Relaxed structures from a DFT study of these cases:
- I in place of one Ir atom 2.3 Å below the Al/Ir-terminated IrAl(110) surface
- I in place of one Ir atom 4.4 Å below the Al/Ir-terminated IrAl(110) surface

They can include metastable forms, forms that only their symmetry keeps from distorting, and reference structures, such as a clean host or a free molecule. Many lattices were held, and may come from another functional. Learned potentials proposed many of the starting structures, and made any amorphous part.

A slab (24 Al, 1 I and 23 Ir atoms), relaxed in rev-vdW-DF2 with the first 16 atoms held:
48
Lattice="7.3646 0 0 -2.4549 6.9434 0 0 0 24.1" pbc="T T F"
Al 3.682 0 5.5
Ir 6.137 0.868 5.5
Al 1.227 1.736 5.5
Ir 3.682 2.604 5.5
Al -1.227 3.472 5.5
Ir 1.227 4.34 5.5
Al 3.682 5.207 5.5
Ir -1.227 6.075 5.5
Al 0 0 7.626
Ir 2.455 0.868 7.626
Al 4.91 1.736 7.626
Ir 0 2.604 7.626
Al 2.455 3.472 7.626
Ir 4.91 4.34 7.626
Al 0 5.207 7.626
Ir 2.455 6.075 7.626
Al 1.221 1.74 9.742
Ir 3.687 2.609 9.749
Al 6.136 3.472 9.747
Al 3.685 5.205 9.743
Ir -1.231 6.068 9.749
Al 1.232 6.94 9.736
Ir 6.138 0.869 9.752
Ir 1.227 4.337 9.752
Ir 2.457 0.866 11.842
Al 4.907 1.742 11.889
Ir -0.006 2.608 11.877
Al 2.459 3.468 11.887
Ir 4.91 4.339 11.879
Al -0.008 5.207 11.889
Ir 2.461 6.07 11.857
Al -2.451 6.94 11.886
Ir 6.127 0.862 13.938
Ir 1.229 4.351 13.939
Al 1.236 1.73 14.001
Ir 3.693 2.633 13.984
Ir -1.252 6.056 13.984
Al 1.236 6.937 13.998
Al 3.721 5.18 14.11
Al 6.072 3.518 14.168
Ir 2.495 0.839 16.001
Ir 0.022 2.589 16.006
Ir 2.494 6.051 16.06
Al 0.042 0.056 16.179
Al 4.956 1.721 16.201
Al 2.416 3.412 16.179
Al 0.031 5.168 16.203
I 3.941 5.007 18.145

A slab (24 Al, 1 I and 23 Ir atoms), relaxed in rev-vdW-DF2 with the first 16 atoms held:
48
Lattice="7.3646 0 0 -2.4549 6.9434 0 0 0 24.1" pbc="T T F"
Al 3.682 0 5.5
Ir 6.137 0.868 5.5
Al 1.227 1.736 5.5
Ir 3.682 2.604 5.5
Al -1.227 3.472 5.5
Ir 1.227 4.34 5.5
Al 3.682 5.207 5.5
Ir -1.227 6.075 5.5
Al 0 0 7.626
Ir 2.455 0.868 7.626
Al 4.91 1.736 7.626
Ir 0 2.604 7.626
Al 2.455 3.472 7.626
Ir 4.91 4.34 7.626
Al 0 5.207 7.626
Ir 2.455 6.075 7.626
Al 1.227 1.726 9.749
Al -1.226 3.48 9.749
Al 3.69 5.211 9.749
Ir -1.228 6.074 9.718
Al 1.219 6.938 9.749
Ir 6.133 0.87 9.761
Ir 3.682 2.603 9.759
Ir 1.232 4.336 9.762
Al 7.354 0.006 11.895
Ir 2.445 0.85 11.879
Al 4.892 1.748 11.881
Ir 0.001 2.602 11.884
Al 2.477 3.456 11.884
Ir 4.922 4.354 11.879
Al 0.011 5.199 11.896
Ir 2.456 6.074 11.885
Ir 6.061 0.919 13.994
Ir 1.305 4.282 13.992
Ir -1.229 6.076 13.977
Al 1.088 1.659 14.07
Al -1.083 3.549 14.068
Al 3.708 5.361 14.069
Al 1.202 6.778 14.069
I 3.694 2.592 14.539
Ir 2.446 0.849 16.126
Ir -0.002 2.6 16.126
Ir 4.923 4.35 16.123
Ir 2.454 6.068 16.127
Al -0.031 5.225 16.362
Al -2.424 6.917 16.361
Al 5.11 1.587 16.871
Al 2.254 3.605 16.86

A slab (24 Al, 1 I and 23 Ir atoms), relaxed in rev-vdW-DF2 with the first 16 atoms held:
48
Lattice="7.3646 0 0 -2.4549 6.9434 0 0 0 24.1" pbc="T T F"
Al 3.682 0 5.5
Ir 6.137 0.868 5.5
Al 1.227 1.736 5.5
Ir 3.682 2.604 5.5
Al -1.227 3.472 5.5
Ir 1.227 4.34 5.5
Al 3.682 5.207 5.5
Ir -1.227 6.075 5.5
Al 0 0 7.626
Ir 2.455 0.868 7.626
Al 4.91 1.736 7.626
Ir 0 2.604 7.626
Al 2.455 3.472 7.626
Ir 4.91 4.34 7.626
Al 0 5.207 7.626
Ir 2.455 6.075 7.626
Al 1.199 1.756 9.673
Al 1.256 6.923 9.673
Ir 6.137 0.867 9.792
Ir 3.692 2.618 9.78
Al 6.136 3.472 9.757
Ir 1.227 4.34 9.792
Al 3.683 5.206 9.757
Ir -1.238 6.061 9.78
Al 5.063 1.822 11.948
Ir 0.075 2.549 11.932
Al 2.485 3.644 11.948
Ir 4.909 4.339 11.927
Al -0.031 5.033 11.948
Ir 2.378 6.128 11.933
Al 4.756 6.856 11.948
I 2.455 0.866 12.116
Ir 3.676 2.595 14.033
Ir -1.224 6.08 14.034
Ir 6.136 0.866 14.05
Ir 1.226 4.338 14.051
Al 6.129 3.475 14.182
Al 3.688 5.201 14.182
Al 1.132 1.801 14.381
Al 1.321 6.875 14.382
Ir 2.453 0.866 16.234
Ir 4.908 4.337 16.178
Ir -0.069 2.651 16.26
Ir 2.522 6.026 16.26
Al 0.02 0.004 16.475
Al 4.888 1.728 16.476
Al 2.455 3.449 16.476
Al -0.003 5.227 16.476
